Relaxed point defects in MoZnN2 (R3m)

Each is one defect in a periodic cell, named by the atoms that it adds and removes. Nearby atoms may have rearranged, and its site needn't be the most stable one. Unless it was free, the lattice is the bulk crystal's, which may come from another functional.

One N vacancy (Mo20N39Zn20, charge -3), loosely relaxed in r2SCAN:
79
Lattice="7.2644 4.1941 -5.3701 -7.2644 4.1941 -5.3701 0 10.0659 0" pbc="T T T"
N -0.005 16.767 -9.59
N -1.48 9.224 -9.459
N 1.478 9.215 -9.454
N -1.442 14.233 -9.456
N 1.44 14.236 -9.462
N 0.002 11.736 -9.448
Zn -0.007 8.372 -8.105
Zn -1.459 15.935 -8.116
Zn 1.44 15.945 -8.123
Zn -2.917 8.377 -8.038
Zn 2.906 8.375 -8.04
Zn -1.463 10.897 -8.026
Zn 1.452 10.897 -8.025
Zn -2.955 13.434 -8.045
Zn -0.011 13.424 -8.048
Zn 2.934 13.436 -8.049
N -4.338 7.552 -6.66
N -1.432 7.551 -6.665
N 1.435 7.554 -6.664
N 4.343 7.553 -6.663
N -2.881 10.056 -6.651
N 0.002 10.058 -6.65
N 2.889 10.058 -6.65
N -4.274 12.563 -6.697
N -1.438 12.577 -6.665
N 1.438 12.58 -6.668
N 4.272 12.58 -6.703
N -2.886 15.109 -6.681
N 0.001 15.12 -6.682
N 2.884 15.114 -6.684
Mo -5.774 11.713 -5.465
Mo 5.771 11.726 -5.453
Mo -5.794 6.709 -5.363
Mo -2.889 6.707 -5.378
Mo 2.897 6.711 -5.381
Mo 5.802 6.715 -5.365
Mo -4.338 9.214 -5.361
Mo 4.35 9.22 -5.359
Mo -2.886 11.741 -5.361
Mo 0.004 11.746 -5.366
Mo 2.897 11.744 -5.362
Mo -4.353 14.261 -5.387
Mo -1.442 14.27 -5.386
Mo 1.448 14.272 -5.389
Mo 4.351 14.264 -5.391
Mo 0.005 6.711 -5.349
Mo -1.442 9.222 -5.34
Mo 1.452 9.223 -5.338
N -2.907 5.029 -4.101
N -0.004 5.04 -4.091
N 2.902 5.031 -4.106
N -4.352 7.535 -4.076
N -1.439 7.548 -4.074
N 4.345 7.536 -4.083
N 1.439 7.55 -4.072
N -2.894 10.062 -4.074
N -0.002 10.055 -4.063
N 2.893 10.065 -4.07
N -4.349 12.604 -4.092
N -1.445 12.602 -4.085
N 1.441 12.603 -4.089
N 4.341 12.606 -4.091
Zn -1.431 4.221 -2.678
Zn 1.424 4.219 -2.683
Zn -2.903 6.709 -2.675
Zn 2.891 6.713 -2.679
Zn -2.897 11.714 -2.676
Zn -0.011 11.738 -2.669
Zn 2.881 11.715 -2.677
Zn -0.007 6.928 -2.408
Zn -1.28 9.119 -2.413
Zn 1.257 9.12 -2.411
N 0.003 3.344 -1.29
N -1.506 5.802 -1.325
N 1.505 5.799 -1.333
N -1.489 10.968 -1.331
N 1.489 10.981 -1.322
Mo 0.005 10.089 -0.081
Mo 0.005 5.024 -0.011

One N vacancy (Mo20N39Zn20, charge -1, atomic moments summing to 1.8 μB), loosely relaxed in r2SCAN:
79
Lattice="7.2644 4.1941 -5.3701 -7.2644 4.1941 -5.3701 0 10.0659 0" pbc="T T T"
N -1.472 9.22 -9.458
N 1.466 9.216 -9.453
N 0 11.739 -9.461
N -1.447 14.246 -9.459
N 1.436 14.248 -9.46
N -0.01 16.774 -9.527
Zn -0.002 8.372 -8.058
Zn -1.454 15.934 -8.074
Zn 1.44 15.945 -8.072
Zn -2.911 8.366 -8.034
Zn 2.905 8.374 -8.033
Zn -1.443 10.889 -8.031
Zn 1.45 10.902 -8.031
Zn -2.935 13.426 -8.041
Zn -0.004 13.419 -8.041
Zn 2.929 13.437 -8.044
N -1.444 7.549 -6.657
N 4.352 7.547 -6.667
N -4.356 7.551 -6.666
N 1.441 7.551 -6.653
N -2.893 10.057 -6.661
N 0.004 10.057 -6.651
N 2.899 10.06 -6.658
N -4.331 12.572 -6.694
N -1.445 12.572 -6.669
N 1.447 12.579 -6.668
N 4.332 12.583 -6.694
N -2.897 15.101 -6.671
N -0.001 15.109 -6.671
N 2.892 15.113 -6.676
Mo -5.81 6.703 -5.375
Mo -2.903 6.705 -5.376
Mo 0.004 6.708 -5.351
Mo 2.902 6.715 -5.372
Mo 5.814 6.708 -5.374
Mo -4.353 9.225 -5.371
Mo -1.446 9.225 -5.352
Mo 4.358 9.217 -5.37
Mo -5.789 11.732 -5.407
Mo -2.899 11.738 -5.372
Mo 0.008 11.74 -5.366
Mo 2.9 11.747 -5.37
Mo 5.785 11.726 -5.41
Mo -4.364 14.249 -5.384
Mo -1.448 14.257 -5.383
Mo 1.452 14.265 -5.382
Mo 4.35 14.263 -5.388
Mo 1.462 9.227 -5.346
N -2.914 5.025 -4.101
N -0.007 5.032 -4.09
N 2.902 5.031 -4.101
N -4.365 7.544 -4.087
N 4.358 7.539 -4.09
N -1.446 7.551 -4.071
N 1.434 7.556 -4.063
N -0.002 10.048 -4.062
N -2.906 10.062 -4.084
N 2.905 10.069 -4.08
N -4.358 12.593 -4.088
N -1.455 12.586 -4.09
N 1.447 12.593 -4.088
N 4.353 12.597 -4.093
Zn -1.44 4.229 -2.678
Zn 1.43 4.229 -2.676
Zn -2.927 6.703 -2.678
Zn 2.931 6.694 -2.672
Zn -2.898 11.722 -2.674
Zn 2.887 11.727 -2.672
Zn -0.008 11.775 -2.671
Zn 0.004 6.874 -2.513
Zn -1.332 9.161 -2.528
Zn 1.335 9.159 -2.521
N -0.001 3.35 -1.299
N -1.471 5.849 -1.322
N 1.466 5.852 -1.324
N -1.465 10.916 -1.325
N 1.465 10.926 -1.319
Mo 0.003 5.028 -0.013
Mo 0.001 10.091 -0.033

One N vacancy (Mo20N39Zn20, charge -2, atomic moments summing to 0.9 μB), loosely relaxed in r2SCAN:
79
Lattice="7.2644 4.1941 -5.3701 -7.2644 4.1941 -5.3701 0 10.0659 0" pbc="T T T"
N -0.007 16.776 -9.552
N -1.478 9.233 -9.454
N 1.467 9.202 -9.459
N 0.003 11.737 -9.457
N 1.449 14.231 -9.458
N -1.435 14.254 -9.46
Zn -0.001 8.373 -8.077
Zn -1.458 15.932 -8.091
Zn 1.44 15.946 -8.093
Zn -2.916 8.366 -8.03
Zn 2.903 8.377 -8.04
Zn -1.459 10.897 -8.027
Zn 1.448 10.895 -8.033
Zn -2.951 13.429 -8.048
Zn -0.011 13.42 -8.047
Zn 2.934 13.435 -8.046
N -4.344 7.533 -6.665
N -1.434 7.55 -6.656
N 1.441 7.557 -6.655
N 4.351 7.567 -6.664
N -2.886 10.052 -6.654
N 2.896 10.064 -6.656
N -4.308 12.554 -6.697
N -1.44 12.576 -6.672
N 1.444 12.579 -6.669
N 4.302 12.597 -6.702
N -2.895 15.1 -6.678
N 0.002 15.115 -6.676
N 2.884 15.119 -6.678
N 0.004 10.058 -6.65
Mo 4.35 4.211 -5.387
Mo -5.807 6.695 -5.37
Mo -2.895 6.7 -5.374
Mo 2.902 6.716 -5.378
Mo 5.803 6.719 -5.37
Mo -7.244 9.225 -5.383
Mo -4.34 9.196 -5.364
Mo 4.363 9.238 -5.368
Mo -5.784 11.695 -5.432
Mo -2.884 11.743 -5.366
Mo 0.004 11.744 -5.368
Mo 2.905 11.748 -5.368
Mo 5.79 11.763 -5.439
Mo -4.357 14.242 -5.388
Mo -1.447 14.265 -5.384
Mo 1.45 14.266 -5.386
Mo 0.003 6.707 -5.347
Mo -1.445 9.223 -5.342
Mo 1.456 9.232 -5.342
N -2.912 5.021 -4.102
N -0.004 5.033 -4.09
N 2.9 5.036 -4.1
N -4.358 7.523 -4.079
N -1.437 7.55 -4.064
N 1.442 7.555 -4.07
N 4.352 7.552 -4.092
N -2.901 10.062 -4.08
N -0.001 10.054 -4.059
N 2.904 10.069 -4.079
N -4.352 12.596 -4.091
N -1.446 12.597 -4.086
N 1.447 12.595 -4.091
N 4.351 12.603 -4.09
Zn -1.434 4.232 -2.673
Zn 1.428 4.214 -2.682
Zn -2.911 6.706 -2.675
Zn 2.911 6.698 -2.679
Zn -2.905 11.724 -2.68
Zn 2.872 11.708 -2.674
Zn -0.016 11.757 -2.671
Zn 0.026 6.894 -2.46
Zn 1.283 9.117 -2.456
Zn -1.31 9.155 -2.472
N 0.002 3.349 -1.294
N 1.501 5.806 -1.328
N -1.471 5.854 -1.327
N 1.453 10.93 -1.323
N -1.502 10.962 -1.331
Mo -0.047 10.092 -0.062

One Mo vacancy (Mo19N40Zn20, charge -4), loosely relaxed in r2SCAN:
79
Lattice="7.2644 4.1941 -5.3701 -7.2644 4.1941 -5.3701 0 10.0659 0" pbc="T T T"
Zn -0.004 8.377 -9.923
N 0.005 11.695 -9.461
N -1.458 14.217 -9.451
N 1.463 14.211 -9.456
N -1.614 9.311 -9.441
N 1.608 9.309 -9.444
N 0.004 16.584 -9.435
Zn -2.746 8.377 -8.017
Zn 2.744 8.388 -8.022
Zn -1.371 10.768 -8.006
Zn 1.367 10.78 -8.015
Zn -2.897 13.413 -8.01
Zn -0.008 13.429 -8.031
Zn 2.88 13.425 -8.013
Zn -1.384 16.062 -8.015
Zn 1.375 16.076 -8.009
N -4.286 7.582 -6.664
N 4.301 7.596 -6.66
N -4.335 12.568 -6.659
N 4.338 12.569 -6.657
N -2.826 15.106 -6.663
N 2.827 15.111 -6.666
N -1.455 7.559 -6.608
N 1.464 7.564 -6.606
N -2.89 10.082 -6.631
N 0.002 10.116 -6.572
N 2.897 10.083 -6.63
N -1.431 12.575 -6.637
N 1.433 12.575 -6.641
N 0.006 15.095 -6.633
Mo -4.308 4.22 -5.383
Mo 4.309 4.22 -5.377
Mo -5.753 6.715 -5.382
Mo 0.006 6.744 -5.356
Mo 5.754 6.722 -5.378
Mo -7.256 9.175 -5.37
Mo -4.331 9.213 -5.356
Mo 4.344 9.224 -5.353
Mo -5.815 11.678 -5.375
Mo 2.903 11.745 -5.35
Mo 5.819 11.681 -5.374
Mo -1.431 4.204 -5.347
Mo 1.443 4.208 -5.35
Mo -2.865 6.724 -5.347
Mo 2.877 6.731 -5.347
Mo -1.436 9.234 -5.33
Mo 1.446 9.236 -5.329
Mo -2.899 11.748 -5.347
Mo 0.003 11.759 -5.301
N -2.877 5.033 -4.078
N 2.87 5.039 -4.078
N 0.003 5.058 -4.052
N -4.339 7.557 -4.072
N -1.453 7.563 -4.054
N 4.339 7.569 -4.073
N -2.907 10.063 -4.061
N 2.905 10.067 -4.058
N -4.378 12.589 -4.086
N -1.46 12.602 -4.052
N 1.46 12.601 -4.058
N 4.376 12.584 -4.089
N 1.446 7.567 -4.048
N -0.004 10.073 -4.023
Zn -2.943 6.694 -2.65
Zn -2.947 11.74 -2.655
Zn 2.922 11.732 -2.658
Zn -1.487 4.147 -2.644
Zn 1.474 4.148 -2.645
Zn -0.008 6.694 -2.648
Zn 2.931 6.687 -2.65
Zn 1.383 9.243 -2.5
Zn -1.395 9.251 -2.491
Zn -0.01 11.62 -2.472
N 0.01 3.336 -1.301
N -1.477 5.814 -1.293
N 1.495 5.814 -1.286
N -0.002 8.249 -1.318
N -1.59 10.971 -1.332
N 1.577 10.955 -1.325

One Mo vacancy (Mo19N40Zn20, charge -2, atomic moments summing to 1.8 μB), loosely relaxed in r2SCAN:
79
Lattice="7.2644 4.1941 -5.3701 -7.2644 4.1941 -5.3701 0 10.0659 0" pbc="T T T"
Zn 0.002 8.376 -9.834
N 0.001 11.677 -9.47
N -1.456 14.217 -9.461
N 1.458 14.212 -9.462
N -1.615 9.311 -9.432
N 1.616 9.313 -9.433
N 0.002 16.576 -9.436
Zn -2.76 8.39 -7.998
Zn 2.753 8.399 -8.001
Zn -1.375 10.782 -7.988
Zn 1.359 10.795 -7.996
Zn -2.901 13.416 -8.01
Zn -0.011 13.439 -8.023
Zn 2.878 13.428 -8.014
Zn -1.388 16.07 -8.003
Zn 1.373 16.083 -7.997
N -4.297 7.577 -6.652
N 4.315 7.587 -6.65
N -2.832 15.102 -6.659
N 2.838 15.107 -6.66
N -1.457 7.556 -6.608
N 1.471 7.561 -6.605
N -2.9 10.088 -6.633
N 0.004 10.111 -6.57
N 2.905 10.087 -6.632
N -4.358 12.579 -6.646
N -1.437 12.576 -6.642
N 1.442 12.576 -6.645
N 4.363 12.58 -6.649
N 0.007 15.092 -6.638
Mo -4.305 4.241 -5.383
Mo -1.429 4.202 -5.351
Mo 1.442 4.201 -5.351
Mo 4.306 4.239 -5.381
Mo -5.734 6.701 -5.382
Mo 0.007 6.736 -5.36
Mo 5.742 6.706 -5.378
Mo -7.258 9.164 -5.37
Mo -4.33 9.218 -5.356
Mo 4.344 9.222 -5.353
Mo -5.831 11.661 -5.381
Mo 5.836 11.665 -5.38
Mo 2.913 11.75 -5.352
Mo -2.865 6.719 -5.347
Mo 2.882 6.725 -5.346
Mo -1.44 9.234 -5.335
Mo 1.452 9.235 -5.332
Mo -2.904 11.752 -5.349
Mo 0.005 11.757 -5.307
N -2.877 5.029 -4.078
N 0.002 5.05 -4.054
N 2.876 5.032 -4.081
N -4.343 7.56 -4.08
N -1.452 7.562 -4.059
N 1.451 7.56 -4.052
N 4.345 7.564 -4.08
N -2.91 10.068 -4.066
N 2.911 10.073 -4.062
N -4.398 12.597 -4.096
N -1.464 12.6 -4.058
N 1.464 12.598 -4.06
N 4.395 12.596 -4.098
N -0.002 10.07 -4.032
Zn -2.944 6.705 -2.651
Zn -0.011 6.691 -2.669
Zn -2.955 11.747 -2.668
Zn 2.931 11.737 -2.668
Zn -1.486 4.147 -2.648
Zn 1.466 4.143 -2.647
Zn 2.918 6.697 -2.648
Zn -1.397 9.255 -2.524
Zn 1.377 9.252 -2.522
Zn -0.013 11.626 -2.505
N 0.007 3.312 -1.286
N -1.474 5.813 -1.284
N 1.488 5.808 -1.281
N 0.004 8.235 -1.324
N -1.594 10.971 -1.333
N 1.585 10.959 -1.328

One Mo vacancy (Mo19N40Zn20, charge -3, atomic moments summing to 0.9 μB), loosely relaxed in r2SCAN:
79
Lattice="7.2644 4.1941 -5.3701 -7.2644 4.1941 -5.3701 0 10.0659 0" pbc="T T T"
Zn -0.011 8.382 -9.883
N -0.001 11.687 -9.462
N -1.454 14.215 -9.455
N 1.461 14.214 -9.456
N -1.622 9.314 -9.427
N 1.599 9.313 -9.436
N -0.005 16.586 -9.438
Zn -2.757 8.387 -8
Zn 2.748 8.404 -8.012
Zn -1.376 10.779 -7.992
Zn 1.352 10.79 -8.002
Zn -2.897 13.417 -8.01
Zn -0.008 13.442 -8.025
Zn 2.877 13.427 -8.015
Zn -1.39 16.071 -8.007
Zn 1.369 16.082 -8.006
N -4.291 7.576 -6.659
N 4.312 7.588 -6.652
N -4.338 12.569 -6.654
N 4.354 12.579 -6.652
N -2.833 15.101 -6.66
N 2.837 15.105 -6.659
N -1.455 7.554 -6.606
N 1.473 7.559 -6.606
N -2.894 10.081 -6.628
N 0.004 10.111 -6.57
N 2.903 10.085 -6.63
N -1.431 12.573 -6.641
N 1.442 12.571 -6.644
N 0.007 15.094 -6.638
Mo -4.309 4.221 -5.381
Mo -1.427 4.201 -5.351
Mo 1.442 4.201 -5.352
Mo 4.305 4.231 -5.379
Mo -5.742 6.707 -5.38
Mo 0.009 6.74 -5.358
Mo 5.755 6.72 -5.377
Mo -7.255 9.169 -5.369
Mo -4.328 9.213 -5.355
Mo 4.345 9.219 -5.354
Mo -5.812 11.675 -5.379
Mo 5.834 11.668 -5.381
Mo -2.865 6.719 -5.346
Mo 2.882 6.726 -5.346
Mo -1.432 9.231 -5.332
Mo 1.449 9.233 -5.33
Mo -2.892 11.745 -5.347
Mo 2.913 11.747 -5.35
Mo 0.009 11.756 -5.305
N -2.88 5.027 -4.077
N 2.875 5.033 -4.081
N 0.002 5.05 -4.056
N -4.34 7.556 -4.075
N -1.452 7.558 -4.056
N 4.344 7.563 -4.076
N -2.907 10.06 -4.064
N 2.91 10.068 -4.059
N -4.38 12.588 -4.089
N -1.456 12.601 -4.056
N 1.465 12.598 -4.059
N 4.39 12.594 -4.093
N 1.451 7.561 -4.049
N 0.001 10.071 -4.028
Zn -1.488 4.151 -2.65
Zn -0.011 6.696 -2.662
Zn -2.957 11.748 -2.667
Zn 2.925 11.731 -2.661
Zn 1.465 4.146 -2.647
Zn -2.947 6.705 -2.65
Zn 2.922 6.692 -2.647
Zn -1.4 9.263 -2.513
Zn 1.376 9.251 -2.507
Zn -0.016 11.628 -2.494
N 0.007 3.323 -1.292
N -1.472 5.809 -1.291
N 1.49 5.811 -1.287
N -0.007 8.245 -1.324
N -1.602 10.979 -1.343
N 1.574 10.96 -1.33

One Mo vacancy (Mo19N40Zn20, charge -5, atomic moments summing to 0.9 μB), loosely relaxed in r2SCAN:
79
Lattice="7.2644 4.1941 -5.3701 -7.2644 4.1941 -5.3701 0 10.0659 0" pbc="T T T"
Zn -0.007 8.375 -9.916
N 0.001 11.708 -9.458
N -1.61 9.306 -9.429
N 1.601 9.303 -9.433
N -1.46 14.222 -9.443
N 1.464 14.217 -9.448
N 0.003 16.59 -9.423
Zn -2.752 8.379 -8.019
Zn 2.745 8.386 -8.024
Zn -1.374 10.766 -8.014
Zn 1.365 10.773 -8.02
Zn -2.894 13.416 -8.011
Zn -0.008 13.431 -8.032
Zn 2.882 13.423 -8.013
Zn -1.383 16.064 -8.018
Zn 1.375 16.073 -8.011
N -4.291 7.584 -6.663
N 4.299 7.594 -6.662
N -4.324 12.561 -6.662
N 4.326 12.563 -6.661
N -2.824 15.109 -6.665
N 2.828 15.108 -6.666
N -1.457 7.558 -6.609
N 1.467 7.561 -6.605
N -2.891 10.083 -6.63
N 0 10.119 -6.578
N 2.896 10.081 -6.628
N -1.428 12.574 -6.639
N 1.432 12.576 -6.642
N 0.005 15.094 -6.631
Mo -4.307 4.208 -5.381
Mo 4.312 4.203 -5.377
Mo -5.765 6.719 -5.381
Mo 0.008 6.743 -5.358
Mo 5.768 6.724 -5.378
Mo -7.256 9.184 -5.368
Mo -4.328 9.214 -5.354
Mo 4.344 9.221 -5.352
Mo -5.801 11.689 -5.373
Mo 2.897 11.742 -5.35
Mo 5.803 11.691 -5.375
Mo -1.43 4.206 -5.347
Mo 1.441 4.209 -5.348
Mo -2.87 6.727 -5.347
Mo 2.88 6.725 -5.345
Mo -1.438 9.234 -5.334
Mo 1.444 9.237 -5.331
Mo -2.894 11.747 -5.346
Mo 0.007 11.759 -5.304
N -2.878 5.035 -4.074
N 2.874 5.037 -4.071
N 0.001 5.06 -4.051
N -4.345 7.556 -4.065
N -1.454 7.565 -4.057
N 1.449 7.568 -4.053
N 4.341 7.565 -4.067
N -2.905 10.06 -4.063
N 2.902 10.061 -4.059
N -4.367 12.583 -4.079
N -1.454 12.604 -4.054
N 1.457 12.603 -4.057
N 4.362 12.581 -4.083
N -0.004 10.073 -4.034
Zn -0.003 6.689 -2.651
Zn 2.933 6.688 -2.65
Zn -2.949 11.741 -2.656
Zn 2.931 11.732 -2.658
Zn -1.488 4.146 -2.641
Zn 1.477 4.149 -2.641
Zn -2.941 6.693 -2.649
Zn 1.38 9.249 -2.487
Zn -1.387 9.253 -2.482
Zn -0.006 11.614 -2.461
N -1.597 10.973 -1.357
N 0.008 3.35 -1.303
N -1.481 5.818 -1.293
N 1.494 5.818 -1.287
N 0 8.239 -1.343
N 1.589 10.961 -1.349

One interstitial N atom (Mo20N41Zn20, charge +1), loosely relaxed in r2SCAN:
81
Lattice="7.2644 4.1941 -5.3701 -7.2644 4.1941 -5.3701 0 10.0659 0" pbc="T T T"
N 1.465 9.239 -9.484
N -1.427 9.262 -9.453
N 0.002 11.784 -9.485
N 1.466 14.272 -9.474
N 0.012 16.803 -9.451
N -1.419 14.3 -9.421
Zn 1.15 10.825 -8.177
Zn 2.898 8.201 -8.077
Zn 2.905 13.194 -8.067
Zn 0.022 8.321 -8.024
Zn -2.903 8.411 -8.038
Zn -1.535 10.915 -8.024
Zn -0.012 13.415 -8.036
Zn -2.917 13.461 -7.971
Zn 1.471 15.808 -8.036
Zn -1.446 15.942 -8.029
N 2.906 10.706 -7.393
N -4.358 7.584 -6.745
N -1.442 7.584 -6.693
N -2.889 10.106 -6.683
N -4.355 12.599 -6.663
N -1.44 12.604 -6.671
N -2.892 15.127 -6.675
N 0.009 15.144 -6.657
N 1.466 7.6 -6.63
N 4.353 7.599 -6.634
N 0.038 10.091 -6.624
N 1.42 12.707 -6.617
N 4.4 12.703 -6.615
N 2.908 15.143 -6.641
N 2.91 9.919 -6.359
Mo -7.251 4.224 -5.373
Mo -4.351 4.221 -5.389
Mo -1.451 4.222 -5.378
Mo -0.002 6.736 -5.371
Mo 5.825 6.732 -5.378
Mo -5.797 6.755 -5.428
Mo -2.912 6.756 -5.428
Mo -4.352 9.271 -5.434
Mo -1.453 9.266 -5.383
Mo -5.808 11.772 -5.372
Mo -2.896 11.773 -5.375
Mo 0.004 11.786 -5.365
Mo 2.911 11.774 -5.403
Mo 5.821 11.783 -5.364
Mo 1.437 4.238 -5.35
Mo 4.379 4.238 -5.35
Mo 2.913 6.735 -5.348
Mo 1.415 9.212 -5.251
Mo 4.405 9.214 -5.255
N -4.361 7.645 -4.253
N -2.911 5.043 -4.119
N -0.028 5.072 -4.081
N 2.902 5.06 -4.072
N 4.376 7.54 -4.05
N -1.459 7.59 -4.112
N -2.92 10.079 -4.105
N -0.037 10.106 -4.056
N -4.358 12.588 -4.098
N -1.466 12.604 -4.085
N 1.457 12.615 -4.107
N 4.349 12.614 -4.109
N 1.432 7.538 -4.045
N 2.902 10.097 -3.975
Zn -2.61 6.62 -2.809
Zn -1.48 4.121 -2.659
Zn 1.439 4.215 -2.668
Zn 2.902 6.735 -2.652
Zn -1.447 9.227 -2.667
Zn -2.931 11.61 -2.664
Zn -0.011 11.749 -2.66
Zn 2.908 11.769 -2.664
Zn 0.069 6.713 -2.646
Zn 1.455 9.258 -2.598
N -0.008 3.393 -1.322
N -1.486 5.899 -1.257
N 1.444 5.914 -1.309
N -0.005 8.408 -1.292
N -1.452 10.944 -1.286
N 1.449 10.931 -1.306
Mo 0.008 5.076 -0.011

One interstitial N atom (Mo20N41Zn20, charge +3), loosely relaxed in r2SCAN:
81
Lattice="7.2644 4.1941 -5.3701 -7.2644 4.1941 -5.3701 0 10.0659 0" pbc="T T T"
Mo 0.038 13.409 -10.708
N -1.435 9.241 -9.458
N 1.49 9.239 -9.475
N 0.054 11.727 -9.461
N 1.493 14.265 -9.477
N 0.018 16.788 -9.471
N -1.436 14.254 -9.428
Zn 2.872 8.326 -8.066
Zn -2.916 8.377 -8.069
Zn -1.465 10.904 -8.058
Zn -1.451 15.923 -8.072
Zn -0.01 8.376 -8.05
Zn 1.389 10.879 -8.007
Zn -2.912 13.396 -8.027
Zn -0.001 13.416 -8.024
Zn 2.898 13.532 -7.983
Zn 1.428 15.945 -8.05
Zn 4.354 10.574 -7.498
N -4.372 7.539 -6.734
N -1.437 7.535 -6.732
N -2.902 10.088 -6.728
N 0.023 10.066 -6.663
N -4.375 12.56 -6.691
N -1.423 12.557 -6.688
N 1.483 12.586 -6.676
N -2.902 15.056 -6.719
N 0.019 15.108 -6.678
N 2.92 15.13 -6.651
N 1.44 7.548 -6.641
N 4.361 7.576 -6.647
N 2.805 10.021 -6.6
N 4.363 12.638 -6.619
Mo -2.906 6.649 -5.521
Mo -7.254 4.206 -5.375
Mo 1.448 4.205 -5.374
Mo 4.363 4.21 -5.35
Mo -5.795 6.697 -5.385
Mo -0.012 6.69 -5.389
Mo 2.902 6.712 -5.364
Mo 5.823 6.717 -5.366
Mo -4.339 9.28 -5.448
Mo -1.468 9.278 -5.449
Mo -5.816 11.747 -5.388
Mo -2.902 11.748 -5.404
Mo 0.013 11.74 -5.387
Mo 2.9 11.751 -5.353
Mo 5.824 11.759 -5.354
Mo -4.354 14.22 -5.413
Mo -1.451 14.223 -5.419
Mo 1.421 9.21 -5.338
Mo 4.361 9.2 -5.306
N -2.903 4.923 -4.206
N -4.176 7.712 -4.18
N -1.643 7.71 -4.171
N -0.039 5.043 -4.107
N 2.885 5.047 -4.086
N 1.394 7.529 -4.088
N 4.357 7.54 -4.074
N -2.906 10.086 -4.145
N -0.045 10.064 -4.106
N 2.879 10.057 -4.058
N -4.36 12.572 -4.114
N -1.45 12.571 -4.116
N 1.436 12.592 -4.1
N 4.354 12.589 -4.084
N -2.907 7.312 -3.648
Zn -1.439 4.142 -2.701
Zn 1.441 4.186 -2.678
Zn 2.89 6.707 -2.687
Zn 1.444 9.232 -2.651
Zn 2.881 11.733 -2.698
Zn -2.912 11.775 -2.676
Zn 0.005 11.759 -2.676
Zn 0.047 6.694 -2.641
Zn -1.451 9.342 -2.615
N 0.018 3.356 -1.275
N 1.436 5.874 -1.295
N -0.021 8.394 -1.307
N -1.454 10.939 -1.284
N 1.449 10.92 -1.303
N -1.348 5.832 -1.239

One interstitial N atom (Mo20N41Zn20, charge -1), loosely relaxed in r2SCAN:
81
Lattice="7.2644 4.1941 -5.3701 -7.2644 4.1941 -5.3701 0 10.0659 0" pbc="T T T"
N 1.476 9.246 -9.477
N 0.022 11.749 -9.481
N 1.465 14.255 -9.491
N -1.411 9.27 -9.431
N -1.44 14.215 -9.417
N 0.06 16.797 -9.414
Zn 2.755 13.463 -8.159
Zn 2.91 8.301 -8.053
Zn 0.031 8.432 -8.051
Zn -1.424 10.911 -8.06
Zn 1.553 10.923 -8.057
Zn -2.908 8.399 -8.009
Zn -2.907 13.402 -8.046
Zn -0.017 13.39 -8.04
Zn -1.446 15.932 -7.993
Zn 1.451 15.946 -8.035
N -2.904 10.088 -6.761
N -4.383 7.552 -6.745
N -1.424 7.552 -6.744
N 1.487 7.563 -6.698
N 4.358 7.567 -6.677
N 0.036 10.09 -6.699
N -4.376 12.592 -6.696
N -1.431 12.591 -6.697
N -2.903 15.075 -6.693
N 0.027 15.073 -6.705
N 2.917 10.116 -6.621
N 1.494 12.571 -6.627
N 2.945 15.085 -6.638
N 4.362 12.585 -6.303
Mo -4.357 9.231 -5.459
Mo -1.446 9.232 -5.457
Mo -7.263 4.196 -5.369
Mo 1.461 4.201 -5.372
Mo -5.822 6.711 -5.436
Mo -2.9 6.715 -5.449
Mo 0.019 6.708 -5.437
Mo 2.909 6.722 -5.378
Mo 5.815 6.722 -5.38
Mo 1.462 9.229 -5.383
Mo 4.365 9.238 -5.364
Mo 0.001 11.75 -5.385
Mo -5.806 11.75 -5.383
Mo -2.9 11.755 -5.441
Mo -4.358 14.262 -5.396
Mo -1.446 14.262 -5.397
Mo 4.36 4.236 -5.255
Mo 2.879 11.731 -5.247
Mo 5.848 11.731 -5.246
N -2.908 10.115 -4.252
N -4.407 7.528 -4.244
N -1.408 7.529 -4.246
N -2.907 5.037 -4.119
N -0.026 5.051 -4.112
N 2.861 5.078 -4.06
N 1.422 7.556 -4.108
N 4.357 7.559 -4.096
N -0.017 10.064 -4.12
N -4.341 12.57 -4.113
N -1.475 12.571 -4.111
N 1.39 12.603 -4.054
N 2.887 10.021 -4.045
N 4.354 12.585 -3.948
Zn -2.919 6.53 -2.762
Zn -1.303 9.296 -2.78
Zn -1.472 4.119 -2.681
Zn 1.409 4.247 -2.682
Zn 2.858 6.718 -2.688
Zn -0.127 6.752 -2.689
Zn 1.465 9.2 -2.667
Zn -2.908 11.586 -2.694
Zn 0.001 11.77 -2.666
Zn 2.894 11.739 -2.622
N -2.901 8.383 -2.266
N -0.031 3.37 -1.331
N -1.459 5.919 -1.254
N 1.421 5.895 -1.329
N -0.04 8.378 -1.256
N -1.483 10.89 -1.261
N 1.429 10.881 -1.331
Mo -0.001 5.035 -0.015
